Relaxed structures from a DFT study of cyclo[CH2CH2CH2CHCHCH] adsorbed on Si-terminated C49-TiSi2(021) (axes a < c < b)

They can include metastable forms and reference structures, such as a clean host or a free molecule. Learned potentials proposed many of the starting structures, and made any amorphous part.

A slab (C6H9Si60Ti30), relaxed in rev-vdW-DF2 with the first 50 atoms held:
105
Lattice="11.7086 0 0 -1.6479 11.592 0 0 0 27.5" pbc="T T F"
Si 1.822 2.099 6
Si 10.859 4.418 6
Si 8.188 6.736 6
Si 5.517 9.055 6
Si 2.845 11.373 6
Si 8.806 2.053 6.371
Si 6.135 4.371 6.371
Si 3.464 6.689 6.371
Si 0.793 9.008 6.371
Si 9.83 11.326 6.371
Ti 7.108 0.096 7.026
Ti 4.437 2.414 7.026
Ti 1.766 4.732 7.026
Ti -0.906 7.051 7.026
Ti 8.132 9.369 7.026
Ti 11.299 2.226 7.299
Ti 8.627 4.544 7.299
Ti 5.956 6.863 7.299
Ti 3.285 9.181 7.299
Ti 0.614 11.499 7.299
Si 9.6 0.269 7.954
Si 6.929 2.587 7.954
Si 4.258 4.906 7.954
Si 1.586 7.224 7.954
Si -1.085 9.543 7.954
Si 4.876 0.222 8.325
Si 2.205 2.541 8.325
Si -0.466 4.859 8.325
Si 8.571 7.177 8.325
Si 5.9 9.496 8.325
Si 0.732 0.844 9.162
Si 9.77 3.162 9.162
Si 7.098 5.481 9.162
Si 4.427 7.799 9.162
Si 1.756 10.117 9.162
Si 7.717 0.797 9.533
Si 5.045 3.115 9.533
Si 2.374 5.434 9.533
Si -0.297 7.752 9.533
Si 8.74 10.07 9.533
Ti 3.347 1.158 10.188
Ti 0.676 3.477 10.188
Ti 9.713 5.795 10.188
Ti 7.042 8.114 10.188
Ti 4.371 10.432 10.188
Ti 10.209 0.97 10.46
Ti 7.538 3.289 10.46
Ti 4.866 5.607 10.46
Ti 2.195 7.926 10.46
Ti -0.476 10.244 10.46
Si 5.838 1.338 11.138
Si 3.196 3.669 11.116
Si 0.511 5.999 11.116
Si 9.541 8.287 11.138
Si 6.863 10.605 11.142
Si 1.118 1.266 11.477
Si 10.133 3.603 11.477
Si 7.511 5.93 11.495
Si 4.821 8.254 11.493
Si 2.142 10.59 11.495
Si 8.677 1.925 12.323
Si 6 4.257 12.324
Si 0.699 8.858 12.324
Si 9.722 11.18 12.323
Si 1.234 4.12 12.62
Si 3.447 6.67 12.557
Si 3.909 1.852 12.814
Si 10.32 6.449 12.814
Si 7.641 8.771 12.811
Si 4.937 11.118 12.811
Ti 11.217 2.132 13.276
Ti 6.007 6.794 13.322
Ti 3.209 9.222 13.322
Ti 8.57 4.49 13.353
Ti 0.568 11.435 13.353
Ti 6.442 2.067 13.618
Ti 3.643 4.398 13.637
Ti 1.17 6.544 13.637
Ti 10.177 8.988 13.618
Ti 7.482 11.319 13.614
Si 1.932 2.388 14.207
Si -0.579 4.567 14.207
Si 4.761 0.167 14.356
Si 8.532 7.056 14.356
Si 5.847 9.435 14.419
Si 8.875 2.14 14.641
Si 6.147 4.484 14.63
Si 0.902 9.036 14.63
Si 9.906 11.406 14.641
Si 4.321 7.677 15.057
C 2.1 5.118 15.314
H 3.665 3.619 15.593
C 2.531 3.665 15.582
C 0.601 5.34 15.583
H 0.396 6.456 15.595
H 2.682 5.787 15.984
H 0.055 2.758 16.615
C 2.134 3.218 17.011
C 0.215 4.882 17.011
H 2.408 2.163 17.168
H 10.839 5.002 17.168
C 0.641 3.434 17.264
H 2.72 3.819 17.731
H 0.726 5.547 17.732
H 0.403 3.16 18.304

A slab (C6H9Si60Ti30), relaxed in rev-vdW-DF2 with the first 50 atoms held:
105
Lattice="11.7086 0 0 -1.6479 11.592 0 0 0 27.5" pbc="T T F"
Si 1.822 2.099 6
Si 10.859 4.418 6
Si 8.188 6.736 6
Si 5.517 9.055 6
Si 2.845 11.373 6
Si 8.806 2.053 6.371
Si 6.135 4.371 6.371
Si 3.464 6.689 6.371
Si 0.793 9.008 6.371
Si 9.83 11.326 6.371
Ti 7.108 0.096 7.026
Ti 4.437 2.414 7.026
Ti 1.766 4.732 7.026
Ti -0.906 7.051 7.026
Ti 8.132 9.369 7.026
Ti 11.299 2.226 7.299
Ti 8.627 4.544 7.299
Ti 5.956 6.863 7.299
Ti 3.285 9.181 7.299
Ti 0.614 11.499 7.299
Si 9.6 0.269 7.954
Si 6.929 2.587 7.954
Si 4.258 4.906 7.954
Si 1.586 7.224 7.954
Si -1.085 9.543 7.954
Si 4.876 0.222 8.325
Si 2.205 2.541 8.325
Si -0.466 4.859 8.325
Si 8.571 7.177 8.325
Si 5.9 9.496 8.325
Si 0.732 0.844 9.162
Si 9.77 3.162 9.162
Si 7.098 5.481 9.162
Si 4.427 7.799 9.162
Si 1.756 10.117 9.162
Si 7.717 0.797 9.533
Si 5.045 3.115 9.533
Si 2.374 5.434 9.533
Si -0.297 7.752 9.533
Si 8.74 10.07 9.533
Ti 3.347 1.158 10.188
Ti 0.676 3.477 10.188
Ti 9.713 5.795 10.188
Ti 7.042 8.114 10.188
Ti 4.371 10.432 10.188
Ti 10.209 0.97 10.46
Ti 7.538 3.289 10.46
Ti 4.866 5.607 10.46
Ti 2.195 7.926 10.46
Ti -0.476 10.244 10.46
Si 5.84 1.341 11.14
Si 0.507 5.97 11.139
Si 9.536 8.295 11.128
Si 6.866 10.61 11.131
Si 3.178 3.665 11.185
Si 1.114 1.284 11.482
Si 10.178 3.638 11.494
Si 7.505 5.955 11.503
Si 4.838 8.268 11.505
Si 2.173 10.586 11.496
Si 8.695 1.939 12.313
Si 6.03 4.26 12.328
Si 3.365 6.563 12.316
Si 0.695 8.883 12.312
Si 9.719 11.2 12.323
Si 10.284 6.483 12.782
Si 7.62 8.781 12.799
Si 4.954 11.095 12.802
Si 3.916 1.825 12.895
Si 1.256 4.138 12.931
Ti 11.198 2.162 13.285
Ti 8.6 4.49 13.303
Ti 5.912 6.816 13.328
Ti 3.233 9.132 13.312
Ti 0.567 11.391 13.283
Ti 6.467 2.046 13.61
Ti 1.114 6.691 13.609
Ti 10.15 9.009 13.608
Ti 7.486 11.319 13.608
Ti 3.823 4.405 13.737
Si 1.925 2.215 14.306
Si 4.822 0.075 14.366
Si -0.625 4.818 14.353
Si 8.485 7.089 14.362
Si 5.825 9.398 14.363
Si 8.895 2.147 14.626
Si 6.328 4.498 14.621
Si 3.552 6.854 14.61
Si 0.871 9.105 14.626
Si 9.94 11.458 14.633
H 4.432 2.794 15.935
C 2.271 2.423 16.197
C 3.495 3.274 16.235
H 0.376 3.513 16.339
H 2.535 1.403 16.532
C 3.52 4.53 16.75
H 4.477 5.055 16.808
H 1.681 5.674 16.798
C 1.075 2.973 17.003
H 0.502 2.132 17.422
C 2.331 5.093 17.479
C 1.513 3.949 18.096
H 2.676 5.801 18.249
H 0.626 4.351 18.609
H 2.124 3.429 18.854

A slab (C6H9Si60Ti30), relaxed in rev-vdW-DF2 with the first 50 atoms held:
105
Lattice="11.7086 0 0 -1.6479 11.592 0 0 0 27.5" pbc="T T F"
Si 1.822 2.099 6
Si 10.859 4.418 6
Si 8.188 6.736 6
Si 5.517 9.055 6
Si 2.845 11.373 6
Si 8.806 2.053 6.371
Si 6.135 4.371 6.371
Si 3.464 6.689 6.371
Si 0.793 9.008 6.371
Si 9.83 11.326 6.371
Ti 7.108 0.096 7.026
Ti 4.437 2.414 7.026
Ti 1.766 4.732 7.026
Ti -0.906 7.051 7.026
Ti 8.132 9.369 7.026
Ti 11.299 2.226 7.299
Ti 8.627 4.544 7.299
Ti 5.956 6.863 7.299
Ti 3.285 9.181 7.299
Ti 0.614 11.499 7.299
Si 9.6 0.269 7.954
Si 6.929 2.587 7.954
Si 4.258 4.906 7.954
Si 1.586 7.224 7.954
Si -1.085 9.543 7.954
Si 4.876 0.222 8.325
Si 2.205 2.541 8.325
Si -0.466 4.859 8.325
Si 8.571 7.177 8.325
Si 5.9 9.496 8.325
Si 0.732 0.844 9.162
Si 9.77 3.162 9.162
Si 7.098 5.481 9.162
Si 4.427 7.799 9.162
Si 1.756 10.117 9.162
Si 7.717 0.797 9.533
Si 5.045 3.115 9.533
Si 2.374 5.434 9.533
Si -0.297 7.752 9.533
Si 8.74 10.07 9.533
Ti 3.347 1.158 10.188
Ti 0.676 3.477 10.188
Ti 9.713 5.795 10.188
Ti 7.042 8.114 10.188
Ti 4.371 10.432 10.188
Ti 10.209 0.97 10.46
Ti 7.538 3.289 10.46
Ti 4.866 5.607 10.46
Ti 2.195 7.926 10.46
Ti -0.476 10.244 10.46
Si 5.847 1.333 11.128
Si 3.175 3.655 11.13
Si 0.508 5.979 11.14
Si 9.537 8.297 11.128
Si 6.863 10.613 11.128
Si 1.145 1.315 11.509
Si 10.155 3.607 11.489
Si 7.506 5.955 11.508
Si 4.836 8.277 11.512
Si 2.171 10.59 11.512
Si 8.704 1.934 12.331
Si 6.036 4.259 12.322
Si 3.366 6.577 12.323
Si 0.695 8.896 12.326
Si 9.734 11.212 12.321
Si 3.944 1.81 12.78
Si 1.266 4.135 12.848
Si 10.284 6.482 12.829
Si 7.601 8.795 12.783
Si 4.945 11.094 12.802
Ti 11.25 2.153 13.326
Ti 8.564 4.489 13.331
Ti 5.902 6.805 13.327
Ti 3.233 9.123 13.341
Ti 0.565 11.44 13.332
Ti 6.462 2.04 13.609
Ti 3.793 4.351 13.604
Ti 1.127 6.693 13.621
Ti 10.139 9.006 13.603
Ti 7.477 11.318 13.608
Si 2.165 2.382 14.333
Si -0.644 4.681 14.286
Si 8.423 7.107 14.324
Si 4.797 0.123 14.365
Si 5.81 9.403 14.365
Si 8.894 2.145 14.649
Si 6.218 4.456 14.638
Si 3.567 6.772 14.636
Si 0.859 9.118 14.64
Si 9.903 11.422 14.638
H 0.851 6.24 15.715
C 0.065 5.457 15.951
H 10.131 6.872 16.257
H 1.766 4.092 16.387
C 0.767 4.381 16.723
H 9.291 4.533 16.676
C 10.717 6.139 16.832
C 9.802 5.099 17.477
H -0.457 6.709 17.617
C 0.229 3.792 17.803
H 9.008 5.598 18.055
H 0.816 3.033 18.33
C 10.589 4.13 18.367
H 10.009 3.205 18.533
H 10.732 4.566 19.374

A slab (C6H9Si60Ti30), relaxed in rev-vdW-DF2 with the first 50 atoms held:
105
Lattice="11.7086 0 0 -1.6479 11.592 0 0 0 27.5" pbc="T T F"
Si 1.822 2.099 6
Si 10.859 4.418 6
Si 8.188 6.736 6
Si 5.517 9.055 6
Si 2.845 11.373 6
Si 8.806 2.053 6.371
Si 6.135 4.371 6.371
Si 3.464 6.689 6.371
Si 0.793 9.008 6.371
Si 9.83 11.326 6.371
Ti 7.108 0.096 7.026
Ti 4.437 2.414 7.026
Ti 1.766 4.732 7.026
Ti -0.906 7.051 7.026
Ti 8.132 9.369 7.026
Ti 11.299 2.226 7.299
Ti 8.627 4.544 7.299
Ti 5.956 6.863 7.299
Ti 3.285 9.181 7.299
Ti 0.614 11.499 7.299
Si 9.6 0.269 7.954
Si 6.929 2.587 7.954
Si 4.258 4.906 7.954
Si 1.586 7.224 7.954
Si -1.085 9.543 7.954
Si 4.876 0.222 8.325
Si 2.205 2.541 8.325
Si -0.466 4.859 8.325
Si 8.571 7.177 8.325
Si 5.9 9.496 8.325
Si 0.732 0.844 9.162
Si 9.77 3.162 9.162
Si 7.098 5.481 9.162
Si 4.427 7.799 9.162
Si 1.756 10.117 9.162
Si 7.717 0.797 9.533
Si 5.045 3.115 9.533
Si 2.374 5.434 9.533
Si -0.297 7.752 9.533
Si 8.74 10.07 9.533
Ti 3.347 1.158 10.188
Ti 0.676 3.477 10.188
Ti 9.713 5.795 10.188
Ti 7.042 8.114 10.188
Ti 4.371 10.432 10.188
Ti 10.209 0.97 10.46
Ti 7.538 3.289 10.46
Ti 4.866 5.607 10.46
Ti 2.195 7.926 10.46
Ti -0.476 10.244 10.46
Si 3.177 3.652 11.137
Si 0.498 5.979 11.126
Si 9.538 8.291 11.13
Si 6.862 10.615 11.14
Si 5.853 1.345 11.184
Si 1.143 1.318 11.493
Si 10.174 3.64 11.5
Si 7.508 5.951 11.507
Si 4.843 8.268 11.5
Si 2.14 10.56 11.484
Si 8.704 1.942 12.322
Si 6.038 4.246 12.324
Si 3.367 6.566 12.315
Si 0.684 8.886 12.327
Si 9.722 11.211 12.312
Si 1.24 4.17 12.775
Si 10.291 6.464 12.799
Si 7.628 8.776 12.799
Si 3.941 1.827 12.912
Si 4.934 11.1 12.904
Ti 11.269 2.172 13.289
Ti 8.582 4.498 13.329
Ti 5.906 6.812 13.319
Ti 3.236 9.08 13.291
Ti 0.518 11.442 13.295
Ti 3.778 4.37 13.607
Ti 1.113 6.691 13.609
Ti 10.158 8.999 13.607
Ti 7.493 11.321 13.606
Ti 6.509 2.08 13.728
Si 2.032 2.47 14.302
Si 2.943 11.528 14.324
Si -0.554 4.769 14.361
Si 8.497 7.08 14.363
Si 5.852 9.345 14.362
Si 9.01 2.184 14.613
Si 6.218 4.524 14.625
Si 3.541 6.785 14.629
Si 0.9 9.137 14.64
Si 9.917 11.419 14.626
H 7.193 0.375 15.889
C 5.029 0.066 16.213
C 6.287 0.866 16.259
H 3.584 2.502 16.291
H 3.618 10.604 16.445
C 6.392 2.086 16.84
H 2.963 0.183 16.909
H 7.376 2.562 16.888
C 3.956 0.576 17.185
C 3.914 2.102 17.267
H 5.244 3.812 17.416
C 5.268 2.723 17.598
H 3.154 2.424 17.996
H 4.189 0.164 18.185
H 5.499 2.612 18.676

A slab (C6H9Si60Ti30), relaxed in rev-vdW-DF2 with the first 50 atoms held:
105
Lattice="11.7086 0 0 -1.6479 11.592 0 0 0 27.5" pbc="T T F"
Si 1.822 2.099 6
Si 10.859 4.418 6
Si 8.188 6.736 6
Si 5.517 9.055 6
Si 2.845 11.373 6
Si 8.806 2.053 6.371
Si 6.135 4.371 6.371
Si 3.464 6.689 6.371
Si 0.793 9.008 6.371
Si 9.83 11.326 6.371
Ti 7.108 0.096 7.026
Ti 4.437 2.414 7.026
Ti 1.766 4.732 7.026
Ti -0.906 7.051 7.026
Ti 8.132 9.369 7.026
Ti 11.299 2.226 7.299
Ti 8.627 4.544 7.299
Ti 5.956 6.863 7.299
Ti 3.285 9.181 7.299
Ti 0.614 11.499 7.299
Si 9.6 0.269 7.954
Si 6.929 2.587 7.954
Si 4.258 4.906 7.954
Si 1.586 7.224 7.954
Si -1.085 9.543 7.954
Si 4.876 0.222 8.325
Si 2.205 2.541 8.325
Si -0.466 4.859 8.325
Si 8.571 7.177 8.325
Si 5.9 9.496 8.325
Si 0.732 0.844 9.162
Si 9.77 3.162 9.162
Si 7.098 5.481 9.162
Si 4.427 7.799 9.162
Si 1.756 10.117 9.162
Si 7.717 0.797 9.533
Si 5.045 3.115 9.533
Si 2.374 5.434 9.533
Si -0.297 7.752 9.533
Si 8.74 10.07 9.533
Ti 3.347 1.158 10.188
Ti 0.676 3.477 10.188
Ti 9.713 5.795 10.188
Ti 7.042 8.114 10.188
Ti 4.371 10.432 10.188
Ti 10.209 0.97 10.46
Ti 7.538 3.289 10.46
Ti 4.866 5.607 10.46
Ti 2.195 7.926 10.46
Ti -0.476 10.244 10.46
Si 5.842 1.339 11.128
Si 3.172 3.654 11.134
Si 0.504 5.973 11.128
Si 9.538 8.294 11.142
Si 6.869 10.611 11.142
Si 1.154 1.33 11.508
Si 10.185 3.644 11.506
Si 7.483 5.926 11.484
Si 4.814 8.243 11.484
Si 2.174 10.597 11.506
Si 8.716 1.949 12.317
Si 6.031 4.244 12.322
Si 3.353 6.568 12.322
Si 0.702 8.904 12.317
Si 9.745 11.228 12.3
Si 3.93 1.828 12.811
Si 1.257 4.148 12.811
Si 10.343 6.464 12.802
Si 4.944 11.15 12.802
Si 7.635 8.798 12.861
Ti 11.259 2.189 13.324
Ti 8.585 4.496 13.329
Ti 5.886 6.782 13.311
Ti 3.243 9.133 13.329
Ti 0.583 11.455 13.324
Ti 6.467 2.044 13.602
Ti 3.793 4.37 13.614
Ti 1.113 6.691 13.601
Ti 10.181 9.039 13.576
Ti 7.516 11.351 13.576
Si 8.44 6.989 14.278
Si 5.731 9.34 14.277
Si 4.796 0.129 14.367
Si 2.127 2.451 14.358
Si -0.548 4.767 14.367
Si 8.897 2.167 14.63
Si 6.246 4.452 14.633
Si 3.528 6.81 14.632
Si 0.893 9.113 14.63
Si 9.954 11.469 14.599
H 6.01 6.928 16.126
C 6.726 7.755 16.115
C 8.14 7.429 16.215
C 6.203 9.107 16.216
H 9.57 9.099 16.162
H 7.65 10.763 16.166
H 8.264 6.421 16.644
H 5.187 9.087 16.642
C 9.023 8.485 16.9
C 7.121 10.132 16.903
H 9.796 7.975 17.495
H 6.506 10.822 17.5
C 8.187 9.44 17.761
H 8.844 10.197 18.218
H 7.708 8.884 18.587
